Relaxed surfaces of SmNiSb (P63/mmc)

Miller indices refer to the conventional cell with roughly a = 4.3 Å, c = 7.8 Å. A slab's termination, or an adsorbate's site, needn't be the most stable one. Unless it was free, the lattice is the bulk crystal's, which may come from another functional.

A (10-12) slab (6 Ni, 6 Sb and 6 Sm atoms), relaxed in RPBE with the first 6 atoms held:
18
Lattice="4.3867 0 0 0 11.2032 0 0 0 21.9742" pbc="T T F"
Sb 2.193 3.679 10.522
Ni 0 9.281 10.522
Sm 2.193 0.449 10.987
Sm 0 6.05 10.987
Ni 0 2.82 11.452
Sb 2.193 8.422 11.452
Sb 0 6.476 7.721
Sm 0 3.303 8.292
Sm 2.193 8.734 8.308
Sb 0 11.142 8.474
Ni 2.193 1.403 8.556
Ni 2.193 5.575 8.791
Ni 2.193 6.526 13.183
Ni 2.193 10.698 13.418
Sb 0 0.959 13.5
Sm 2.193 3.367 13.666
Sm 0 8.798 13.682
Sb 0 5.625 14.253

A (10-12) slab (6 Ni, 6 Sb and 6 Sm atoms), relaxed in RPBE with the first 10 atoms held:
18
Lattice="4.3867 0 0 0 11.2032 0 0 0 21.9742" pbc="T T F"
Sb 0 6.476 6.471
Sm 0 3.303 7.042
Sm 2.193 8.734 7.058
Sb 0 11.142 7.224
Ni 2.193 1.403 7.306
Ni 2.193 5.575 7.541
Sb 2.193 3.679 9.272
Ni 0 9.281 9.272
Sm 2.193 0.449 9.737
Sm 0 6.05 9.737
Sb 2.193 8.498 10.333
Ni 0 2.715 10.353
Ni 2.193 6.483 11.933
Ni 2.193 10.579 12.143
Sb 0 0.863 12.306
Sm 2.193 3.283 12.423
Sm 0 8.715 12.54
Sb 0 5.545 12.989

A (10-12) slab with C added as an adsorbate (1 C, 12 Ni, 12 Sb and 12 Sm atoms), relaxed in RPBE with the first 20 atoms held:
37
Lattice="8.7733 0 0 0 11.2032 0 0 0 21.9742" pbc="T T F"
Sb 0 6.476 6.471
Sb 4.387 6.476 6.471
Sm 0 3.303 7.042
Sm 4.387 3.303 7.042
Sm 2.193 8.734 7.058
Sm 6.58 8.734 7.058
Sb 0 11.142 7.224
Sb 4.387 11.142 7.224
Ni 2.193 1.403 7.306
Ni 6.58 1.403 7.306
Ni 2.193 5.575 7.541
Ni 6.58 5.575 7.541
Sb 2.193 3.679 9.272
Sb 6.58 3.679 9.272
Ni 0 9.281 9.272
Ni 4.387 9.281 9.272
Sm 2.193 0.449 9.737
Sm 6.58 0.449 9.737
Sm 0 6.05 9.737
Sm 4.387 6.05 9.737
Sb 6.58 8.358 10.09
Sb 2.193 8.386 10.171
Ni 4.388 2.984 10.413
Ni 8.772 2.984 10.413
Ni 6.58 6.676 12.018
Sb 0.11 1.231 12.354
Sb 4.277 1.231 12.354
Sm 4.612 9.155 12.394
Sm 8.548 9.155 12.394
Ni 6.58 0.26 12.512
Sm 6.58 3.632 12.468
Sm 2.193 3.654 12.472
Ni 2.193 7.32 12.517
Ni 2.193 10.908 12.596
C 2.193 9.121 12.815
Sb 0.027 5.883 13.009
Sb 4.36 5.883 13.009

A (10-12) slab (12 Ni, 12 Sb and 12 Sm atoms), relaxed in RPBE with the first 20 atoms held:
36
Lattice="8.7733 0 0 0 11.2032 0 0 0 21.9742" pbc="T T F"
Sb 0 6.476 6.471
Sb 4.387 6.476 6.471
Sm 0 3.303 7.042
Sm 4.387 3.303 7.042
Sm 2.193 8.734 7.058
Sm 6.58 8.734 7.058
Sb 0 11.142 7.224
Sb 4.387 11.142 7.224
Ni 2.193 1.403 7.306
Ni 6.58 1.403 7.306
Ni 2.193 5.575 7.541
Ni 6.58 5.575 7.541
Sb 2.193 3.679 9.272
Sb 6.58 3.679 9.272
Ni 0 9.281 9.272
Ni 4.387 9.281 9.272
Sm 2.193 0.449 9.737
Sm 6.58 0.449 9.737
Sm 0 6.05 9.737
Sm 4.387 6.05 9.737
Sb 6.58 8.419 10.179
Ni 0.002 2.783 10.361
Ni 4.385 2.783 10.361
Sb 2.193 8.522 10.351
Ni 2.193 6.568 11.984
Ni 6.58 6.58 11.962
Ni 2.193 10.589 12.128
Sb 0.08 0.98 12.327
Sb 4.306 0.98 12.327
Sm 2.193 3.425 12.437
Sm 6.58 3.371 12.436
Ni 6.58 11.083 12.387
Sm 4.509 8.86 12.452
Sm 8.651 8.86 12.452
Sb 4.396 5.662 12.998
Sb 8.764 5.662 12.998

A (10-12) slab with O added as an adsorbate (12 Ni, 1 O, 12 Sb and 12 Sm atoms), relaxed in RPBE with the first 20 atoms held:
37
Lattice="8.7733 0 0 0 11.2032 0 0 0 21.9742" pbc="T T F"
Sb 0 6.476 6.471
Sb 4.387 6.476 6.471
Sm 0 3.303 7.042
Sm 4.387 3.303 7.042
Sm 2.193 8.734 7.058
Sm 6.58 8.734 7.058
Sb 0 11.142 7.224
Sb 4.387 11.142 7.224
Ni 2.193 1.403 7.306
Ni 6.58 1.403 7.306
Ni 2.193 5.575 7.541
Ni 6.58 5.575 7.541
Sb 2.193 3.679 9.272
Sb 6.58 3.679 9.272
Ni 0 9.281 9.272
Ni 4.387 9.281 9.272
Sm 2.193 0.449 9.737
Sm 6.58 0.449 9.737
Sm 0 6.05 9.737
Sm 4.387 6.05 9.737
Sb 2.193 8.355 10.125
Ni 4.395 2.864 10.344
Ni 8.765 2.864 10.344
Sb 6.58 8.553 10.459
Ni 2.193 6.468 11.885
Ni 6.58 6.506 11.966
Ni 6.58 10.676 12.148
Sb 4.466 1.055 12.251
Sb 8.694 1.055 12.251
Sm 2.193 3.332 12.443
Sm 6.58 3.43 12.458
Sm 0.327 8.931 12.607
Sm 4.06 8.931 12.607
Ni 2.193 0.12 12.699
Sb 0.011 5.664 12.973
Sb 4.375 5.664 12.973
O 2.193 9.562 13.538

A (10-12) slab (12 Ni, 12 Sb and 12 Sm atoms), relaxed in RPBE with the first 20 atoms held:
36
Lattice="8.7733 0 0 0 11.2032 0 0 0 21.9742" pbc="T T F"
Sb 0 6.476 6.471
Sb 4.387 6.476 6.471
Sm 0 3.303 7.042
Sm 4.387 3.303 7.042
Sm 2.193 8.734 7.058
Sm 6.58 8.734 7.058
Sb 0 11.142 7.224
Sb 4.387 11.142 7.224
Ni 2.193 1.403 7.306
Ni 6.58 1.403 7.306
Ni 2.193 5.575 7.541
Ni 6.58 5.575 7.541
Sb 2.193 3.679 9.272
Sb 6.58 3.679 9.272
Ni 0 9.281 9.272
Ni 4.387 9.281 9.272
Sm 2.193 0.449 9.737
Sm 6.58 0.449 9.737
Sm 0 6.05 9.737
Sm 4.387 6.05 9.737
Sb 2.193 8.5 10.332
Sb 6.58 8.5 10.332
Ni 0 2.73 10.372
Ni 4.387 2.73 10.372
Ni 2.193 6.486 11.937
Ni 6.58 6.486 11.937
Ni 2.193 10.581 12.143
Ni 6.58 10.581 12.143
Sb 0 0.854 12.309
Sb 4.387 0.854 12.309
Sm 2.193 3.273 12.426
Sm 6.58 3.273 12.427
Sm 0 8.71 12.536
Sm 4.387 8.71 12.536
Sb 0 5.535 12.978
Sb 4.387 5.535 12.978
